Relaxed structures: amorphous SiO2/HfO2 with an oxide layer of 50% Al and 50% Ce

Each slab has the added oxide between SiO2 below and HfO2 above. Learned potentials melted, quenched and relaxed it. DFT then relaxed only its middle, for up to 12 steps.

A slab (Al4Ce4Hf24O110Si24), relaxed in r2SCAN:
166
Lattice="10.5 0 0 0 10.5 0 0 0 29" pbc="T T F"
O 4.412 6.795 5.282
O 7.144 5.593 5.383
O 6.762 8.245 5.422
O 9.366 8.758 5.43
O 7.743 0.365 5.616
O 1.712 7.989 5.612
O 1.966 5.513 5.818
Si 6.051 6.814 5.797
O 9.973 4.476 5.865
Si 2.872 6.86 6.003
Si 7.913 9.271 6.011
O 7.751 3.126 6.161
Si 8.308 4.665 6.187
O 5.55 1.588 6.292
Si 0.274 8.526 6.25
Si 7.18 1.645 6.491
Si 0.908 4.649 6.724
O 0.64 10.018 6.741
O 3.124 0.401 6.842
O 1.903 3.441 7.247
Si 4.538 0.977 7.41
O 5.881 6.712 7.409
O 10.245 7.582 7.45
O 8.402 5.485 7.584
O 3.268 7.054 7.58
Si 1.796 0.036 7.712
O 7.734 9.245 7.659
O 4.245 4.676 7.785
O 7.498 1.3 8.069
O 0.429 5.288 8.156
Si 4.544 6.226 8.167
Si 9.655 6.299 8.235
Si 3.195 3.532 8.259
O 5.365 10.351 8.26
O 4.045 2.17 8.368
O 1.057 1.199 8.607
Si 6.973 10.341 8.618
O 2.264 9.379 8.758
O 4.588 6.37 9.744
O 9.232 6.777 9.718
O 2.824 4.016 9.754
O 4.564 8.987 10.146
Si 3.027 9.488 10.203
O 7.195 10.237 10.161
Si 1.262 1.155 10.273
O 6.786 7.552 10.273
O 2.836 0.607 10.499
Si 5.23 7.58 10.591
O 0.927 2.663 10.75
Si 1.778 4.001 10.945
Si 8.251 7.24 10.931
O 0.97 5.381 11.289
O 0.465 0.253 11.373
O 2.494 8.582 11.455
O 8.667 8.677 11.609
Si 7.636 9.955 11.686
O 7.998 6.095 12.023
O 8.232 0.894 12.128
O 4.759 7.23 12.1
O 5.476 3.258 12.351
O 2.5 4.033 12.467
O 6.369 9.579 12.597
Si 3.361 7.899 12.679
Si 1.565 5.417 12.834
Si 0.72 0.449 13.024
O 2.217 1.078 13.19
Ce 4.127 2.002 13.163
Ce 6.761 4.823 13.276
O 2.475 6.682 13.265
Si 8.619 1.669 13.49
O 10.245 1.689 13.542
O 8.073 3.134 13.771
O 3.807 8.925 13.806
O 0.388 9.63 13.886
O 0.538 5.287 14.017
Al 5.478 9.427 14.079
O 5.129 5.39 14.452
O 8.047 0.664 14.621
O 5.242 0.563 14.696
O 4.217 2.772 15.174
O 7.946 5.672 15.224
O 6.059 8.246 15.265
Al 0.302 9.427 15.666
O 1.216 0.609 15.79
O 10.472 7.621 15.779
O 2.261 4.173 15.871
Hf 1.043 5.865 15.889
Hf 4.382 4.613 16.116
Si 8.405 0.666 16.158
Ce 8.079 7.486 16.178
Hf 0.951 2.607 16.274
O 10.245 4.345 16.324
O 9.388 1.941 16.372
O 9.184 9.769 16.449
Hf 5.134 1.447 16.523
O 6.075 3.342 16.593
O 3.202 6.591 16.667
Ce 8.13 3.984 16.768
Al 2.508 0.035 16.875
Hf 4.875 7.932 16.936
O 4.127 9.854 16.911
O 7.042 0.703 17.021
O 5.935 6.056 17.087
O 2.99 1.713 17.184
O 1.283 9.292 17.343
O 6.799 8.564 17.709
O 0.953 5.953 18.005
O 3.847 4.364 18.124
O 8.391 6.058 18.095
O 0.898 2.659 18.255
O 8.121 2.684 18.618
O 4.949 1.986 18.758
Hf 2.851 6.012 18.82
O 4.549 7.151 18.928
Hf 3.026 2.577 19.075
Hf 6.403 6.169 19.113
Hf 7.917 9.572 19.146
O 9.613 8.301 19.163
O 9.675 0.355 19.287
Hf 0.775 9.538 19.324
Hf 10.14 6.272 19.434
Al 6.486 2.46 19.505
Hf 9.886 2.486 19.564
O 2.038 0.752 19.776
O 6.617 4.289 19.792
O 9.695 4.411 19.838
O 1.694 7.648 19.808
O 7.085 0.759 19.905
O 2.229 4.32 19.91
O 7.245 7.786 19.955
O 0.566 2.535 21.457
O 5.812 2.537 21.481
O 0.565 6.034 21.457
O 5.811 6.036 21.48
O 0.564 9.535 21.457
O 5.811 9.535 21.481
O 3.094 2.529 21.666
O 8.339 2.538 21.665
O 3.093 6.03 21.664
O 8.338 6.035 21.665
O 3.094 9.531 21.667
O 8.336 9.536 21.667
Hf 1.979 0.78 21.945
Hf 1.979 4.28 21.942
Hf 1.979 7.781 21.942
Hf 7.224 0.787 21.962
Hf 7.224 4.286 21.963
Hf 7.224 7.785 21.962
Hf 9.816 2.535 23.045
Hf 9.816 6.034 23.044
Hf 9.815 9.534 23.045
Hf 4.559 2.529 23.064
Hf 4.558 6.03 23.062
Hf 4.559 9.53 23.064
O 0.607 0.785 23.413
O 5.854 0.784 23.437
O 0.61 4.282 23.413
O 5.855 4.284 23.438
O 0.608 7.785 23.412
O 5.855 7.781 23.437
O 3.411 0.779 23.485
O 8.668 0.788 23.48
O 3.411 4.28 23.48
O 8.67 4.287 23.481
O 3.411 7.779 23.48
O 8.669 7.784 23.479

A slab (Al4Ce4Hf24O110Si24), relaxed in r2SCAN:
166
Lattice="10.5 0 0 0 10.5 0 0 0 29" pbc="T T F"
O 4.008 6.889 5.279
O 0.987 2.714 5.417
O 1.86 5.415 5.406
O 1.375 8.033 5.463
O 0.278 0.039 5.61
O 5.607 4.732 5.65
O 6.736 7.254 5.664
O 9.162 8.438 5.817
Si 2.464 6.873 5.876
O 5.872 1.86 6
Si 0.933 4.253 6.039
Si 5.41 6.345 5.973
O 9.908 4.815 6.144
Si 0.179 8.973 6.116
Si 1.073 1.298 6.269
O 6.916 9.828 6.263
O 2.594 0.757 6.49
Si 6.163 3.413 6.467
O 7.766 3.491 6.485
Si 7.649 8.38 6.455
Si 6.219 0.589 6.997
Si 8.824 4.387 7.285
O 2.664 7.051 7.496
O 1.383 4.031 7.568
O 5.21 6.527 7.572
O 4.829 0.07 7.693
O 0.377 8.959 7.715
O 0.527 1.597 7.799
Si 3.307 0.58 7.945
O 5.564 3.476 7.967
O 8.032 5.595 7.965
O 7.292 1.156 8.11
O 7.77 8.082 8.065
Si 3.836 6.4 8.423
Si 0.557 3.048 8.547
O 9.531 3.603 8.525
O 3.46 4.846 8.546
O 3.392 2.081 8.568
Si 4.21 3.451 8.831
O 2.446 10.055 8.907
Si 8.279 6.844 8.954
Si 1.044 9.319 9.135
O 9.842 6.768 9.355
Si 7.238 0.711 9.713
O 3.893 7.108 9.823
O 1.477 7.996 10.021
O 5.68 0.919 10.106
O 0.993 3.117 10.086
O 0.018 10.159 10.06
O 7.722 9.713 10.335
O 4.676 3.628 10.379
O 7.528 7.013 10.376
O 8.232 1.702 10.538
Si 0.297 7.045 10.636
Al 3.845 8.308 11.046
O 0.823 5.6 11.186
Si 7.087 8.376 11.152
O 5.551 8.47 11.252
O 3.645 10.072 11.278
Si 0.482 3.995 11.366
Si 4.934 0.486 11.496
O 9.388 3.757 11.653
O 10.152 7.937 11.806
Si 8.183 2.667 11.859
Si 5.052 3.378 11.911
Ce 9.785 10.036 12.022
O 6.698 3.315 12.067
O 4.341 1.896 12.223
O 6.213 0.244 12.457
O 1.005 0.441 12.648
O 1.468 3.568 12.557
O 3.38 7.667 12.669
O 7.726 8.403 12.686
O 4.322 4.356 12.965
O 8.581 1.671 13.094
Ce 2.282 1.709 13.696
Ce 2.566 5.511 13.681
Si 4.156 8.325 13.971
Al 5.887 0.176 14.131
O 5.617 7.545 14.078
O 4.282 9.945 14.083
Si 7.174 8.042 14.233
O 0.719 6.212 14.277
Al 8.169 1.969 14.814
O 1.973 3.647 14.972
O 8.246 7.131 15.007
O 6.944 9.489 14.978
O 6.464 1.516 15.078
O 0.748 1.408 15.157
O 9.026 3.384 15.242
O 3.203 7.901 15.187
O 10.437 8.901 15.271
O 3.606 1.709 15.723
Hf 10.16 6.983 15.707
O 3.544 5.448 15.813
O 8.729 0.722 15.99
Hf 0.24 3.289 16.128
Hf 0.045 10.453 16.439
Hf 3.506 3.591 16.532
O 10.488 5.199 16.821
Hf 6.967 0.221 16.898
Hf 3.354 7.126 17.014
Al 3.522 0.547 17.052
O 4.993 10.12 17.215
O 1.979 10.239 17.19
O 1.295 7.344 17.289
O 1.882 3.686 17.59
O 0.082 1.903 17.675
O 5.19 6.977 17.741
O 6.725 1.853 17.898
O 4.793 3.997 17.966
O 10.085 9.388 18.171
O 7.272 9.258 18.26
O 3.462 1.725 18.457
O 9.292 6.508 18.564
Hf 0.84 5.705 18.657
O 3.406 8.62 18.745
O 2.986 5.867 18.761
Hf 1.49 9.132 18.967
Hf 1.436 2.248 19.068
Hf 5.336 9.045 19.129
Hf 5.384 2.296 19.222
Hf 4.96 5.639 19.258
Ce 8.759 8.11 19.506
O 0.879 3.991 19.846
O 1.241 0.394 19.867
O 5.754 0.362 19.889
O 6.202 7.365 19.928
O 0.791 7.453 19.859
O 6.086 4.023 19.952
O 4.749 2.163 21.516
O 10 2.166 21.505
O 4.749 5.662 21.516
O 10.003 5.668 21.502
O 4.745 9.17 21.517
O 9.999 9.177 21.502
O 2.031 2.167 21.708
O 7.277 2.164 21.71
O 2.032 5.664 21.704
O 7.277 5.667 21.703
O 2.029 9.168 21.709
O 7.275 9.167 21.703
Hf 0.915 0.419 21.99
Hf 6.161 0.416 22
Hf 0.917 3.915 21.987
Hf 6.164 3.915 21.997
Hf 0.918 7.416 21.985
Hf 6.163 7.416 21.997
Hf 3.501 2.164 23.102
Hf 8.755 2.165 23.093
Hf 3.5 5.662 23.1
Hf 8.754 5.667 23.087
Hf 3.499 9.165 23.103
Hf 8.752 9.167 23.088
O 2.353 0.417 23.523
O 4.797 0.415 23.478
O 7.607 0.414 23.521
O 10.048 0.419 23.465
O 2.353 3.916 23.523
O 4.797 3.911 23.473
O 7.608 3.919 23.518
O 10.048 3.917 23.458
O 2.356 7.413 23.518
O 4.798 7.414 23.473
O 7.609 7.418 23.516
O 10.05 7.419 23.455

A slab (Al4Ce4Hf24O110Si24), relaxed in r2SCAN:
166
Lattice="10.5 0 0 0 10.5 0 0 0 29" pbc="T T F"
O 7.545 0.778 5.138
O 10.329 0.141 5.254
O 1.851 8.677 5.366
O 4.796 1.503 5.482
O 2.276 0.732 5.632
O 2.401 5.958 5.584
O 6.737 3.185 5.65
Si 8.825 0.057 5.867
Si 6.364 1.635 5.895
O 4.416 7.71 5.867
O 8.548 8.969 5.862
Si 2.773 7.508 6.02
Si 1.202 10.078 5.96
O 2.776 3.269 6.142
O 6.147 5.694 6.062
Si 3.366 1.736 6.249
O 0.393 4.509 6.598
Si 2.027 4.667 6.552
Si 6.69 4.343 6.763
O 9.346 6.672 6.803
Si 5.548 6.995 6.824
Si 8.456 7.984 7.128
O 8.212 4.478 7.306
O 6.854 7.806 7.336
O 8.913 0.657 7.399
Si 9.656 5.201 7.414
O 6.475 1.238 7.478
O 2.497 7.604 7.619
O 0.888 9.844 7.55
O 3.584 1.217 7.765
O 5.593 3.934 7.905
O 2.55 5.073 8.04
O 4.798 6.534 8.184
O 9.142 8.653 8.432
Si 7.773 1.135 8.461
Si 3.217 6.475 8.53
Si 0.05 9.358 8.852
O 10.115 5.268 8.961
Si 3.745 1.052 9.306
O 8.024 2.423 9.348
O 0.501 2.854 9.374
Si 5.233 3.667 9.477
O 7.49 10.381 9.49
O 10.398 0.261 9.696
O 4.176 10.08 9.725
O 4.921 2.057 9.784
O 1.007 8.519 9.843
Si 10.416 4.173 10.088
O 2.918 6.794 10.069
O 2.401 1.384 10.181
O 3.925 4.255 10.212
Si 0.755 1.499 10.257
O 6.425 3.951 10.526
Si 2.077 7.906 10.882
Si 7.633 2.938 10.971
O 9.103 3.813 10.958
Si 7.308 10.314 11.1
O 0.891 4.676 11.314
Si 4.39 9.846 11.333
O 5.952 9.442 11.45
O 7.237 1.392 11.524
O 3.172 8.819 11.665
O 0.375 1.81 11.782
Ce 3.753 2.967 12.045
O 1.166 7.238 12.043
O 8.446 9.577 11.999
O 4.243 0.63 12.321
Si 1.148 5.733 12.562
O 7.663 3.395 12.68
O 2.637 5.294 13.029
Ce 9.841 3.119 13.163
O 5.01 4.353 13.361
O 10.455 5.445 13.637
Si 8.477 9.344 13.644
O 2.728 2.539 13.676
Si 3.924 5.397 14.062
O 4.649 6.815 14.063
O 9.305 8.046 14.1
O 6.927 9.107 14.141
O 8.909 0.237 14.32
O 7.586 5.862 14.495
Hf 6.808 3.899 14.558
Ce 4.974 0.158 14.69
O 0.394 1.97 14.701
Al 9.303 6.43 14.773
O 5.417 2.296 15.032
O 8.514 2.907 14.991
Hf 6.183 7.467 15.119
Al 2.06 1.823 15.151
Al 9.381 1.424 15.467
O 3.502 4.877 15.497
O 2.93 0.336 15.607
O 4.919 9 15.649
O 6.231 4.344 16.432
O 9.729 6.165 16.427
Hf 4.357 3.43 16.63
O 2.519 2.519 16.67
O 6.381 6.977 16.945
O 9.729 1.281 17.08
Hf 2.998 0.606 17.812
O 4.757 1.801 17.831
O 8.277 4.249 18.299
Hf 6.524 5.514 18.273
Hf 9.849 5.665 18.323
O 4.269 9.7 18.299
O 1.013 4.548 18.418
O 4.492 4.49 18.367
O 8.489 9.56 18.4
O 1.3 9.958 18.418
Hf 9.968 0.296 18.69
O 7.989 6.619 19.121
O 2.595 1.881 19.403
O 10.378 7.333 19.355
Al 3.684 5.697 19.453
O 5.205 6.643 19.477
O 2.784 7.194 19.556
O 6.863 1.767 19.836
O 10.026 2.001 19.775
Ce 4.953 2.525 19.912
Hf 1.21 3.332 19.921
Hf 8.349 8.385 19.924
Hf 4.667 8.58 19.868
Hf 8.287 3.192 20.012
Hf 1.357 8.525 19.987
O 6.505 4.299 20.356
O 6.508 9.229 20.423
O 2.975 4.454 20.494
O 9.942 4.474 20.497
O 10.038 9.627 20.514
O 3.028 9.622 20.578
O 1.254 3.18 22.13
O 4.755 3.179 22.128
O 8.257 3.181 22.126
O 1.247 8.431 22.123
O 4.756 8.43 22.123
O 8.266 8.431 22.123
O 1.254 0.458 22.317
O 4.755 0.455 22.319
O 8.257 0.458 22.314
O 1.252 5.706 22.319
O 4.753 5.704 22.32
O 8.254 5.707 22.315
Hf 3.001 4.59 22.613
Hf 6.505 4.591 22.61
Hf 10.002 4.589 22.61
Hf 3.002 9.844 22.606
Hf 6.507 9.842 22.604
Hf 10.005 9.839 22.608
Hf 1.254 1.924 23.712
Hf 4.755 1.927 23.709
Hf 8.257 1.925 23.708
Hf 1.251 7.178 23.707
Hf 4.754 7.177 23.706
Hf 8.256 7.177 23.706
O 3.004 0.778 24.134
O 6.506 0.777 24.133
O 10.005 0.774 24.135
O 3.005 3.22 24.085
O 6.506 3.219 24.081
O 10 3.217 24.084
O 3.003 6.031 24.135
O 6.505 6.029 24.133
O 10.001 6.025 24.135
O 3.001 8.47 24.074
O 6.507 8.47 24.074
O 10.005 8.469 24.086

A slab (Al4Ce4Hf24O110Si24), relaxed in r2SCAN:
166
Lattice="10.5 0 0 0 10.5 0 0 0 28" pbc="T T F"
O 3.939 5.173 5.099
O 6.318 6.711 5.076
O 1.421 1.264 5.33
O 8.316 8.392 5.254
O 9.181 1.003 5.396
O 1.202 4.577 5.394
O 3.978 0.631 5.531
O 0.269 9.429 5.53
O 8.992 4.563 5.592
O 10.44 6.802 5.602
O 5.67 9.144 5.562
O 6.534 1.057 5.755
Si 5.37 5.598 5.767
Si 6.825 8.054 5.837
Si 0.126 0.5 5.913
O 6.305 4.277 5.924
Si 2.709 4.539 5.986
Si 9.786 8.22 5.961
Si 10.389 5.257 6.075
Si 5.329 0.082 6.205
Si 2.78 1.459 6.199
O 3.137 3.019 6.284
Si 7.97 1.132 6.477
Si 7.769 4.099 6.582
O 8.038 2.604 7.112
O 4.993 6.322 7.168
O 2.613 5.385 7.371
O 0.086 0.824 7.526
O 7.034 8.044 7.466
O 9.595 8.329 7.576
O 8.042 10.459 7.589
O 2.591 0.856 7.7
O 10.423 5.112 7.709
O 5.168 0.045 7.828
O 7.86 4.992 7.932
Si 3.793 6.082 8.211
Si 8.206 8.943 8.155
Si 1.27 0.757 8.627
O 3.175 7.564 8.568
Si 9.235 4.966 8.801
O 1.454 9.695 9.16
Si 4.957 0.256 9.412
O 4.306 5.288 9.487
O 9.361 3.588 9.626
Si 2.663 8.704 9.607
O 8.283 9.023 9.747
O 1.266 1.76 9.831
O 4.439 1.716 9.893
O 8.882 1.11 9.954
O 8.991 6.065 10.013
O 3.973 9.617 9.975
O 6.34 0.065 10.286
Si 7.965 10.414 10.516
Si 9.105 2.511 10.775
Si 5.006 5.36 10.95
O 6.456 6.083 10.862
O 2.232 7.916 10.937
Si 8.027 6.23 11.341
Si 4.286 2.413 11.367
O 5.096 3.81 11.4
Si 1.414 1.8 11.462
O 2.716 2.748 11.67
O 10.428 2.442 11.751
O 8.001 2.519 11.948
O 4.037 6.2 11.921
O 8.115 10.345 12.114
O 1.564 0.377 12.199
O 8.278 7.574 12.207
Si 2.963 7.374 12.265
O 8.241 5.048 12.449
O 4.819 1.447 12.57
O 3.847 8.587 12.95
Ce 6.085 9.946 12.951
O 1.829 6.906 13.278
Ce 8.999 1.681 13.761
Si 7.587 4.924 13.945
Al 8.557 7.739 13.946
Al 1.421 0.488 13.951
O 0.956 2.156 13.989
O 6.033 4.429 13.957
O 6.793 1.093 14.266
O 7.741 9.207 14.429
O 0.651 4.758 14.567
Al 3.654 8.994 14.644
O 10.387 0.072 14.715
Ce 5.195 2.663 14.719
O 7.732 6.351 14.685
O 8.362 3.72 14.762
O 2.866 0.084 14.908
O 5.328 9.454 14.873
Hf 1.095 6.528 15.081
O 9.929 7.637 15.069
Al 1.302 3.316 15.175
O 3.059 3.299 15.477
O 2.773 7.842 15.596
O 8.476 1.439 16.114
Hf 7.087 10.274 16.079
O 5.288 1.011 16.476
O 0.445 2.705 16.69
Hf 10.152 0.396 16.847
O 5.412 3.394 16.764
O 2.111 5.698 16.798
O 10.072 5.769 16.877
O 8.957 9.408 16.904
Hf 3.298 0.413 17.013
Ce 8.768 3.868 17.101
Hf 8.753 7.4 17.1
O 4.638 5.764 17.214
O 6.799 8.418 17.209
Hf 3.417 4.112 17.338
O 1.498 10.322 17.294
O 4.178 9.171 17.387
O 7.557 5.795 17.509
Hf 3.391 7.323 17.494
O 2.908 2.141 17.926
O 6.977 0.394 18.228
Hf 5.816 2.074 18.409
O 7.244 3.527 18.602
Hf 5.999 5.429 18.647
Hf 0.737 5.881 18.608
O 10.028 1.072 18.748
Hf 1.011 2.477 18.737
Hf 5.757 9.291 18.678
O 2.022 7.357 18.827
O 2.022 4.268 18.859
O 9.62 7.286 18.917
O 10.006 3.988 19.001
O 4.542 0.495 19.077
O 4.684 3.901 19.1
O 4.961 7.362 19.094
O 0.595 2.215 20.73
O 5.846 2.215 20.732
O 0.596 5.724 20.728
O 5.846 5.72 20.732
O 0.597 9.222 20.729
O 5.846 9.221 20.732
O 3.318 2.225 20.926
O 8.568 2.226 20.926
O 3.319 5.724 20.927
O 8.567 5.724 20.924
O 3.318 9.223 20.925
O 8.57 9.223 20.925
Hf 4.434 0.474 21.215
Hf 9.684 0.474 21.213
Hf 4.433 3.975 21.218
Hf 9.681 3.976 21.215
Hf 4.434 7.475 21.215
Hf 9.684 7.474 21.213
Hf 1.848 2.221 22.314
Hf 7.098 2.222 22.316
Hf 1.847 5.723 22.314
Hf 7.098 5.723 22.316
Hf 1.848 9.223 22.314
Hf 7.1 9.222 22.316
O 0.554 0.474 22.686
O 2.995 0.473 22.739
O 5.806 0.474 22.688
O 8.246 0.473 22.738
O 0.555 3.975 22.684
O 2.996 3.973 22.742
O 5.805 3.973 22.69
O 8.246 3.975 22.742
O 0.554 7.475 22.686
O 2.996 7.473 22.74
O 5.805 7.477 22.688
O 8.247 7.472 22.74

A slab (Al4Ce4Hf24O110Si24), relaxed in r2SCAN:
166
Lattice="10.5 0 0 0 10.5 0 0 0 29" pbc="T T F"
O 1.486 5.811 5.207
O 1.448 0.438 5.5
O 2.027 2.975 5.463
O 0.643 8.482 5.563
O 9.312 0.175 5.881
O 3.98 1.221 5.878
Si 1.259 4.335 5.92
O 6.756 0.891 6.043
O 10.128 4.132 5.96
Si 1.515 7.2 6.116
O 5.111 9.277 6.124
Si 0.287 9.986 6.122
Si 2.407 1.551 6.196
O 3.102 7.544 6.33
Si 5.26 0.381 6.449
Si 8.188 0.898 6.856
Si 4.492 8.036 7.008
O 7.865 5.227 7.136
O 8.543 2.497 7.182
Si 9.067 4.085 7.215
O 5.612 6.841 7.203
O 1.867 4.511 7.423
O 0.76 6.857 7.522
O 0.387 9.993 7.746
O 2.063 1.444 7.827
O 5.217 0.581 8.049
Si 6.961 6.324 8.002
O 8.077 10.421 8.201
Si 0.943 5.465 8.343
O 7.754 7.709 8.434
O 10.018 4.666 8.466
O 4.125 8.691 8.464
Si 0.948 0.635 8.747
Si 7.721 9.169 9.136
Si 4.861 9.972 9.157
O 6.425 5.496 9.274
O 10.42 1.689 9.385
O 1.675 5.575 9.77
O 6.268 9.455 9.793
O 1.646 10.348 9.949
O 4.147 6.455 10.275
O 4.453 3.879 10.448
Si 5.26 5.256 10.361
O 8.678 9.266 10.438
O 4.138 0.042 10.477
O 8.189 2.291 10.569
Si 9.806 2.199 10.793
Si 2.654 6.24 10.877
Si 2.665 0.324 11.112
O 1.898 7.63 11.243
O 10.485 3.59 11.275
O 2.484 1.887 11.508
O 7.991 7.035 11.653
O 5.995 5.297 11.816
Si 8.624 8.492 11.866
Ce 7.373 1.147 12.111
O 9.867 1.199 12.097
O 0.091 5.982 12.328
O 2.791 5.496 12.354
Si 0.82 7.427 12.426
O 10.15 8.521 12.368
Ce 3.928 3.38 12.536
O 8.415 4.564 12.518
Si 7.368 5.798 12.516
O 2.272 10.115 12.513
O 5.755 2.077 12.636
Si 10.042 4.486 12.559
O 7.701 9.364 12.897
Ce 1.251 1.115 13.644
O 0.012 3.783 13.946
O 1.568 7.457 13.867
O 2.659 2.471 14.011
O 6.987 6.244 13.983
Al 2.964 6.178 14.248
O 4.273 4.848 14.352
O 7.879 0.889 14.531
O 4.374 7.315 14.585
Al 7.982 9.602 14.655
Al 5.559 5.929 14.886
O 9.39 8.775 15.055
O 4.107 10.438 15.064
O 7.998 3.355 15.372
O 9.746 6.007 15.546
O 1.065 10.167 15.531
O 5.681 2.034 15.597
Hf 0.336 7.623 15.603
Si 7.298 1.95 15.653
Hf 9.788 4.097 15.865
O 2.102 6.158 15.859
O 6.907 9.387 16.032
Si 4.377 1.18 16.072
Ce 4.778 8.678 16.174
O 0.333 2.107 16.317
O 3.214 2.151 16.536
O 6.089 6.291 16.509
Si 0.536 0.525 16.765
O 7.679 1.432 17.168
O 4.701 0.277 17.434
O 0.651 4.393 17.514
O 0.736 7.714 17.577
O 9.74 10.481 17.634
O 8.547 4.567 17.748
O 3.567 7.613 17.763
Hf 1.922 2.794 17.898
Hf 2.079 6.152 17.896
O 8.627 7.844 17.897
O 3.223 4.417 17.974
Hf 7.394 6.246 18.014
Hf 7.685 9.713 17.985
O 1.55 0.698 18.06
O 6.154 8.4 18.387
Al 7.277 2.106 18.76
O 5.747 2.882 18.857
O 6.616 0.497 19.258
Hf 9.876 4.348 19.339
O 5.845 5.886 19.284
Hf 4.633 0.832 19.379
Hf 4.542 4.339 19.442
Hf 10.112 7.782 19.385
O 0.556 2.612 19.457
O 0.662 5.998 19.485
Hf 4.62 7.706 19.459
Hf 0.01 0.48 19.576
O 3.357 2.457 19.772
O 8.504 2.65 19.846
O 8.778 9.613 19.832
O 3.337 6.106 19.9
O 8.616 6.089 19.882
O 0.856 9.305 19.893
O 3.823 9.567 19.888
O 4.571 0.802 21.544
O 9.818 0.812 21.532
O 4.575 4.305 21.541
O 9.82 4.309 21.535
O 4.575 7.797 21.547
O 9.823 7.806 21.536
O 2.045 0.797 21.728
O 7.291 0.812 21.736
O 2.045 4.297 21.73
O 7.293 4.314 21.741
O 2.049 7.796 21.735
O 7.293 7.809 21.739
Hf 3.161 2.549 22.021
Hf 8.406 2.562 22.02
Hf 3.163 6.045 22.025
Hf 8.409 6.061 22.025
Hf 3.161 9.548 22.026
Hf 8.406 9.561 22.019
Hf 0.571 0.8 23.116
Hf 5.823 0.807 23.129
Hf 0.572 4.298 23.119
Hf 5.822 4.307 23.131
Hf 0.573 7.798 23.12
Hf 5.824 7.805 23.134
O 1.72 2.546 23.543
O 4.528 2.557 23.498
O 9.779 2.557 23.492
O 1.718 6.045 23.544
O 4.525 6.049 23.506
O 9.777 6.056 23.498
O 1.716 9.547 23.543
O 4.525 9.554 23.505
O 6.968 9.559 23.548
O 9.775 9.561 23.49
O 6.971 2.558 23.551
O 6.97 6.061 23.557
